Relaxed structures: P21/m ZrSe3(001) on R-3c IrF3(01-12)

4 cells of ZrSe3(001) on 3 of IrF3(01-12), with [100] along [01-1-1]; the film is strained by −1.4% and −2.5% in the plane and +1.6% along its normal. The learned potential PET-MAD placed the film on the substrate, for up to three pairs of terminations. DFT then relaxed up to 6 Å on each side of the interface, with the rest of the substrate held and the rest of the film rigid, and the same atoms of each slab alone.

The interface (108 F, 36 Ir, 72 Se and 24 Zr atoms), relaxed in r2SCAN+rVV10:
240
Lattice="0 5.3411 0 -14.6645 0 0 0 0 64" pbc="T T F"
F -10.703 2.572 7.73
F -5.815 2.572 7.73
F -0.927 2.572 7.73
F -13.959 0.537 8.72
F -9.07 0.537 8.72
F -4.182 0.537 8.72
F -13.139 3.2 8.742
F -8.251 3.2 8.742
F -3.363 3.2 8.742
Ir -9.87 2.254 9.419
Ir -4.982 2.254 9.419
Ir -0.093 2.254 9.419
Ir -12.329 4.909 9.416
Ir -7.441 4.909 9.416
Ir -2.553 4.909 9.416
F -11.514 1.306 10.048
F -6.625 1.306 10.048
F -1.737 1.306 10.048
F -10.649 3.982 10.051
F -5.761 3.982 10.051
F -0.873 3.982 10.051
F -13.839 1.972 11.233
F -8.951 1.972 11.233
F -4.062 1.972 11.233
F -13.093 4.66 11.232
F -8.204 4.66 11.232
F -3.316 4.66 11.232
F -10.567 0.012 12.391
F -5.679 0.012 12.391
F -0.79 0.012 12.391
F -11.424 2.683 12.396
F -6.536 2.683 12.396
F -1.647 2.683 12.396
Ir -9.776 1.739 13.039
Ir -4.888 1.739 13.039
Ir 0 1.739 13.039
Ir -12.215 4.412 13.034
Ir -7.327 4.412 13.034
Ir -2.439 4.412 13.034
F -13.01 0.795 13.681
F -8.122 0.795 13.681
F -3.234 0.795 13.681
F -13.875 3.466 13.681
F -8.987 3.466 13.681
F -4.099 3.466 13.681
F -10.642 1.518 14.842
F -5.753 1.518 14.842
F -0.865 1.518 14.842
F -11.355 4.189 14.842
F -6.467 4.189 14.842
F -1.579 4.189 14.842
F -13.01 2.24 16.003
F -8.122 2.24 16.003
F -3.234 2.24 16.003
F -13.875 4.911 16.003
F -8.987 4.911 16.003
F -4.099 4.911 16.003
Ir -9.776 1.301 16.639
Ir -4.888 1.301 16.639
Ir 0 1.301 16.639
Ir -12.22 3.972 16.639
Ir -7.332 3.972 16.639
Ir -2.444 3.972 16.639
F -11.431 0.362 17.275
F -6.543 0.362 17.275
F -1.655 0.362 17.275
F -10.566 3.032 17.275
F -5.678 3.032 17.275
F -0.789 3.032 17.275
F -13.799 1.084 18.436
F -8.911 1.084 18.436
F -4.023 1.084 18.436
F -13.085 3.755 18.436
F -8.197 3.755 18.436
F -3.309 3.755 18.436
F -11.431 1.807 19.597
F -6.543 1.807 19.597
F -1.655 1.807 19.597
F -10.566 4.477 19.597
F -5.678 4.477 19.597
F -0.789 4.477 19.597
Ir -9.776 0.867 20.233
Ir -4.888 0.867 20.233
Ir 0 0.867 20.233
Ir -12.22 3.538 20.233
Ir -7.332 3.538 20.233
Ir -2.444 3.538 20.233
F -13.875 2.599 20.869
F -8.987 2.599 20.869
F -4.099 2.599 20.869
F -13.01 5.269 20.869
F -8.122 5.269 20.869
F -3.234 5.269 20.869
F -10.642 0.651 22.03
F -5.753 0.651 22.03
F -0.865 0.651 22.03
F -11.355 3.321 22.03
F -6.467 3.321 22.03
F -1.579 3.321 22.03
F -13.01 1.373 23.191
F -8.122 1.373 23.191
F -3.234 1.373 23.191
F -13.875 4.044 23.191
F -8.987 4.044 23.191
F -4.099 4.044 23.191
Ir -9.785 0.429 23.844
Ir -4.892 0.43 23.843
Ir 0 0.429 23.842
Ir -12.222 3.101 23.842
Ir -7.335 3.109 23.813
Ir -2.455 3.103 23.816
F -1.678 4.846 24.438
F -10.578 2.154 24.499
F -5.691 2.161 24.469
F -0.792 2.168 24.451
F -11.429 4.827 24.493
F -6.547 4.833 24.47
F -8.166 2.933 25.597
F -3.376 2.864 25.571
F -13.808 0.203 25.656
F -8.965 0.2 25.655
F -4.058 0.19 25.662
F -13.032 2.878 25.66
F -1.556 0.911 26.717
F -0.753 3.665 26.66
F -6.423 0.895 26.783
F -5.512 3.611 26.829
F -11.241 0.864 26.922
F -10.399 3.617 26.917
Ir -7.18 2.646 27.333
Ir -2.335 2.651 27.285
Ir -12.054 2.607 27.431
Ir -14.646 5.297 27.538
Ir -9.574 5.325 27.612
Ir -4.804 5.335 27.57
F -8.829 1.791 27.989
F -12.925 4.338 28.038
F -3.122 4.349 28.04
F -7.822 4.415 27.996
F -13.66 1.624 28.122
F -3.928 1.731 28.099
F -1.188 2.443 28.826
F -11.107 2.285 29.101
F -6.461 2.259 29.079
Se -1.178 0.143 29.786
Se -5.415 0.082 29.98
Se -9.515 0.047 30.087
Se -12.71 0.439 30.797
Se -9.039 3.222 30.849
Se -12.868 3.439 30.791
Se -5.262 3.317 31.006
Se -1.829 3.499 30.957
Zr -7.262 4.617 32.173
Zr -10.97 4.522 32.338
Zr -14.6 4.683 32.333
Zr -3.616 4.797 32.401
Se -7.25 1.919 33.219
Se -10.915 1.877 33.306
Se -14.614 1.969 33.308
Se -3.568 2.014 33.258
Se -9.03 4.596 34.28
Se -5.479 4.609 34.316
Se -12.758 4.584 34.373
Se -1.791 4.635 34.379
Zr -12.757 1.925 35.311
Zr -9.091 1.925 35.311
Zr -5.425 1.925 35.311
Zr -1.759 1.925 35.311
Se -14.589 0.722 36.941
Se -10.923 0.722 36.941
Se -7.257 0.722 36.941
Se -3.591 0.722 36.941
Se -14.59 3.084 36.997
Se -10.924 3.084 36.997
Se -7.258 3.084 36.997
Se -3.592 3.084 36.997
Se -12.756 4.652 40.236
Se -9.09 4.652 40.236
Se -5.424 4.652 40.236
Se -1.758 4.652 40.236
Se -12.757 1.672 40.292
Se -9.091 1.672 40.292
Se -5.425 1.672 40.292
Se -1.759 1.672 40.292
Zr -14.59 0.469 41.923
Zr -10.924 0.469 41.923
Zr -7.258 0.469 41.923
Zr -3.592 0.469 41.923
Se -14.59 3.143 42.908
Se -10.924 3.143 42.908
Se -7.258 3.143 42.908
Se -3.592 3.143 42.908
Se -12.757 0.468 43.941
Se -9.091 0.468 43.941
Se -5.425 0.468 43.941
Se -1.759 0.468 43.941
Zr -12.757 3.141 44.927
Zr -9.091 3.141 44.927
Zr -5.425 3.141 44.927
Zr -1.759 3.141 44.927
Se -14.589 1.939 46.557
Se -10.923 1.939 46.557
Se -7.257 1.939 46.557
Se -3.591 1.939 46.557
Se -14.59 4.3 46.613
Se -10.924 4.3 46.613
Se -7.258 4.3 46.613
Se -3.592 4.3 46.613
Se -12.756 0.527 49.852
Se -9.09 0.527 49.852
Se -5.424 0.527 49.852
Se -1.758 0.527 49.852
Se -12.757 2.889 49.908
Se -9.091 2.889 49.908
Se -5.425 2.889 49.908
Se -1.759 2.889 49.908
Zr -14.59 1.686 51.539
Zr -10.924 1.686 51.539
Zr -7.258 1.686 51.539
Zr -3.592 1.686 51.539
Se -14.591 4.358 52.534
Se -10.925 4.358 52.534
Se -7.259 4.358 52.534
Se -3.593 4.358 52.534
Se -12.756 1.685 53.548
Se -9.09 1.685 53.548
Se -5.424 1.685 53.548
Se -1.758 1.685 53.548
Zr -12.76 4.358 54.545
Zr -9.094 4.358 54.545
Zr -5.428 4.358 54.545
Zr -1.761 4.358 54.545
Se -14.588 0.181 56.218
Se -10.922 0.181 56.218
Se -7.256 0.181 56.218
Se -3.589 0.181 56.218
Se -14.597 3.176 56.191
Se -10.93 3.176 56.191
Se -7.264 3.176 56.191
Se -3.598 3.176 56.191

The strained slab of P21/m ZrSe3(001) alone (72 Se and 24 Zr atoms), relaxed in r2SCAN+rVV10:
96
Lattice="0 5.3411 0 -14.6645 0 0 0 0 40.32" pbc="T T F"
Se -12.771 0.424 7.388
Se -9.105 0.429 7.395
Se -5.439 0.425 7.39
Se -1.773 0.425 7.389
Se -12.764 3.408 7.385
Se -9.097 3.413 7.378
Se -5.431 3.409 7.383
Se -1.765 3.408 7.384
Zr -14.6 4.585 9.044
Zr -10.934 4.585 9.044
Zr -7.268 4.584 9.044
Zr -3.602 4.585 9.044
Se -14.6 1.916 10.031
Se -10.934 1.916 10.031
Se -7.268 1.916 10.031
Se -3.602 1.916 10.031
Se -12.767 4.584 11.059
Se -9.101 4.584 11.059
Se -5.435 4.584 11.059
Se -1.768 4.584 11.059
Zr -12.767 1.915 12.044
Zr -9.101 1.915 12.044
Zr -5.435 1.915 12.044
Zr -1.769 1.915 12.044
Se -14.6 0.713 13.675
Se -10.934 0.713 13.675
Se -7.267 0.713 13.675
Se -3.601 0.713 13.675
Se -14.6 3.075 13.731
Se -10.934 3.075 13.731
Se -7.268 3.075 13.731
Se -3.602 3.075 13.731
Se -12.767 1.663 17.026
Se -9.101 1.663 17.026
Se -5.435 1.663 17.026
Se -1.769 1.663 17.026
Se -12.766 4.643 16.969
Se -9.1 4.643 16.969
Se -5.434 4.643 16.969
Se -1.768 4.643 16.969
Zr -14.6 0.46 18.657
Zr -10.934 0.46 18.657
Zr -7.268 0.46 18.657
Zr -3.602 0.46 18.657
Se -14.6 3.134 19.642
Se -10.934 3.134 19.642
Se -7.268 3.134 19.642
Se -3.602 3.134 19.642
Se -12.767 0.459 20.675
Se -9.101 0.459 20.675
Se -5.435 0.459 20.675
Se -1.769 0.459 20.675
Zr -12.767 3.132 21.66
Zr -9.101 3.132 21.66
Zr -5.435 3.132 21.66
Zr -1.769 3.132 21.66
Se -14.6 1.93 23.291
Se -10.934 1.93 23.291
Se -7.267 1.93 23.291
Se -3.601 1.93 23.291
Se -14.6 4.291 23.347
Se -10.934 4.291 23.347
Se -7.268 4.291 23.347
Se -3.602 4.291 23.347
Se -12.766 0.518 26.585
Se -9.1 0.518 26.585
Se -5.434 0.518 26.585
Se -1.768 0.518 26.585
Se -12.767 2.879 26.642
Se -9.101 2.879 26.642
Se -5.435 2.879 26.642
Se -1.769 2.879 26.642
Zr -14.6 1.676 28.273
Zr -10.934 1.676 28.273
Zr -7.268 1.676 28.273
Zr -3.602 1.676 28.273
Se -14.601 4.349 29.268
Se -10.935 4.349 29.268
Se -7.269 4.349 29.268
Se -3.603 4.349 29.268
Se -12.766 1.676 30.282
Se -9.1 1.676 30.282
Se -5.434 1.676 30.282
Se -1.768 1.676 30.282
Zr -12.77 4.348 31.279
Zr -9.104 4.348 31.279
Zr -5.438 4.348 31.279
Zr -1.771 4.348 31.279
Se -14.607 3.167 32.924
Se -10.94 3.167 32.924
Se -7.274 3.167 32.924
Se -3.608 3.167 32.924
Se -14.598 0.172 32.952
Se -10.932 0.172 32.952
Se -7.266 0.172 32.952
Se -3.6 0.172 32.952
